Relaxed surfaces of Ba2CaWO6 (Fm-3m)

Miller indices refer to the conventional cell with roughly a = 8.4 Å. A slab's termination, or an adsorbate's site, needn't be the most stable one. Unless it was free, the lattice is the bulk crystal's, which may come from another functional.

A (110) slab (8 Ba, 4 Ca, 24 O and 4 W atoms), relaxed in r2SCAN:
40
Lattice="5.9431 0 0 0 8.4048 0 0 0 27.4349" pbc="T T F"
O 1.449 0 8.094
O 4.494 0 8.094
W 0 0 9.164
Ca 0 4.202 9.325
Ba 2.972 1.818 9.437
O 0 1.947 9.367
O 0 6.458 9.367
Ba 2.972 6.586 9.437
O 1.664 4.202 10.693
O 4.279 4.202 10.693
O 1.359 0 10.76
O 4.584 0 10.76
Ba 0 2.012 12.16
O 2.972 2.282 12.175
W 2.972 4.202 12.153
O 2.972 6.123 12.175
Ba 0 6.393 12.16
Ca 2.972 0 12.356
O 1.582 4.202 13.437
O 4.361 4.202 13.437
O 1.39 0 13.998
O 4.553 0 13.998
Ca 0 4.202 15.079
W 0 0 15.281
O 0 1.92 15.26
Ba 2.972 2.19 15.275
Ba 2.972 6.215 15.275
O 0 6.484 15.26
O 1.308 0 16.742
O 4.635 0 16.742
O 1.612 4.202 16.675
O 4.331 4.202 16.675
Ba 0 2.384 17.997
Ba 0 6.021 17.997
Ca 2.972 0 18.11
O 2.972 2.255 18.068
O 2.972 6.15 18.068
W 2.972 4.202 18.271
O 1.523 4.202 19.341
O 4.42 4.202 19.341

A (100) slab (6 Ba, 3 Ca, 18 O and 3 W atoms), relaxed in r2SCAN with the first 10 atoms held:
30
Lattice="5.9431 0 0 0 5.9431 0 0 0 26.4837" pbc="T T F"
W 0 0 12.102
O 1.36 1.36 12.102
O 4.583 1.36 12.102
Ca 2.972 2.972 12.102
O 1.36 4.583 12.102
O 4.583 4.583 12.102
O 0 0 14.026
Ba 2.972 0 14.204
Ba 0 2.972 14.204
O 2.972 2.972 14.381
Ca 0 0 7.767
O 1.647 1.647 7.931
O 4.296 1.647 7.931
O 1.647 4.296 7.931
O 4.296 4.296 7.931
W 2.972 2.972 8.13
Ba 2.972 0 9.927
Ba 0 2.972 9.927
O 2.972 2.972 9.93
O 0 0 10.134
O 1.613 1.613 16.308
O 4.33 1.613 16.308
W 2.972 2.972 16.32
O 1.613 4.33 16.308
O 4.33 4.33 16.308
Ca 0 0 16.381
O 2.972 2.972 18.242
Ba 2.972 0 18.254
Ba 0 2.972 18.254
O 0 0 18.597

A (111) slab (12 Ba, 6 Ca, 36 O and 6 W atoms), relaxed in r2SCAN:
60
Lattice="5.9431 0 0 0 10.2937 0 0 0 30.3575" pbc="T T F"
Ca 0 3.424 8.095
O 1.587 4.416 9.058
O 4.356 4.416 9.058
O 0 1.654 9.245
Ba 0 6.963 9.321
O 1.382 9.557 9.261
O 4.561 9.557 9.261
Ba 2.972 1.495 9.426
O 2.972 6.772 9.352
W 2.972 5.158 10.226
W 0 10.243 10.257
O 2.972 3.477 11.253
O 1.584 5.812 11.422
O 4.359 5.812 11.422
Ba 2.972 8.565 11.449
O 0 8.654 11.378
O 1.355 0.769 11.481
O 4.588 0.769 11.481
Ba 0 3.379 11.594
Ca 2.972 1.724 12.789
Ca 0 6.847 12.788
Ba 2.972 5.156 13.926
Ba 0 10.27 13.901
O 1.361 2.779 13.991
O 4.583 2.779 13.991
O 1.616 7.901 13.991
O 4.327 7.901 13.991
O 0 5.112 14.238
O 2.972 10.259 14.236
W 0 3.431 15.179
W 2.972 8.578 15.179
O 0 1.75 16.119
O 2.972 6.898 16.122
Ba 2.972 1.706 16.431
O 1.361 4.083 16.367
O 4.583 4.083 16.367
O 1.616 9.255 16.367
O 4.327 9.255 16.367
Ba 0 6.887 16.457
Ca 0 0.016 17.57
Ca 2.972 5.139 17.568
Ba 0 3.483 18.763
O 1.584 1.051 18.936
O 4.359 1.051 18.936
O 1.355 6.093 18.877
O 4.588 6.093 18.877
Ba 2.972 8.591 18.909
O 0 8.502 18.979
O 2.972 3.386 19.105
W 2.972 1.705 20.132
W 0 6.913 20.1
Ba 2.972 5.368 20.932
O 2.972 0.091 21.006
Ba 0 10.193 21.036
O 0 5.209 21.112
O 1.382 7.599 21.096
O 4.561 7.599 21.096
O 1.587 2.446 21.3
O 4.356 2.446 21.3
Ca 0 3.439 22.262

A (210) slab (12 Ba, 6 Ca, 36 O and 6 W atoms), relaxed in r2SCAN with the first 29 atoms held:
60
Lattice="8.4048 0 0 -4.2024 9.3968 0 0 0 27.7775" pbc="T T F"
Ca 0 3.759 11.5
O 2.279 3.759 11.5
W 4.202 3.759 11.5
O 6.126 3.759 11.5
O 0 8.378 11.659
Ba 2.101 0.94 12.44
Ba 6.304 0.94 12.44
O 4.202 5.479 12.36
O 0 5.797 12.519
O 4.202 2.899 13.22
O -1.924 7.517 13.379
W 0 7.517 13.379
O 1.924 7.517 13.379
Ca 4.202 7.517 13.379
O 0 2.74 13.538
O 0 9.238 14.239
Ba -2.101 4.698 14.319
Ba 2.101 4.698 14.319
O 0 0.159 14.398
O 0 6.657 15.1
W 0 1.879 15.259
O 1.924 1.879 15.259
Ca 4.202 1.879 15.259
O 6.481 1.879 15.259
O 4.202 6.498 15.417
O 0 3.6 16.119
Ba -2.101 8.457 16.198
Ba 2.101 8.457 16.198
O 4.202 3.918 16.278
O 0 1.11 8.085
Ba 1.862 2.854 8.947
Ba 6.543 2.854 8.947
O 4.202 7.657 8.881
O 0 4.494 9.34
W 4.202 9.351 9.524
O 1.965 0.016 9.666
Ca 4.202 0.024 9.74
O 6.439 0.016 9.666
O 4.202 4.57 9.787
O 4.202 2.012 10.604
Ba -2.278 6.584 10.59
Ba 2.278 6.584 10.59
O 0 1.675 10.651
O 4.202 8.5 11.361
O 0 1.061 17.08
O -2.265 5.583 17.066
O 2.265 5.583 17.066
Ca 0 5.788 17.132
O 4.202 0.943 17.198
W 4.202 5.723 17.223
O 4.202 7.47 17.869
Ba 2.328 2.977 17.958
Ba 6.077 2.977 17.958
O 0 7.853 18.003
O 4.202 4.731 18.753
W 4.202 0.179 18.855
Ca 4.202 9.245 19.033
O 2.35 0.01 19.187
O 6.055 0.01 19.187
O 4.202 1.844 19.618
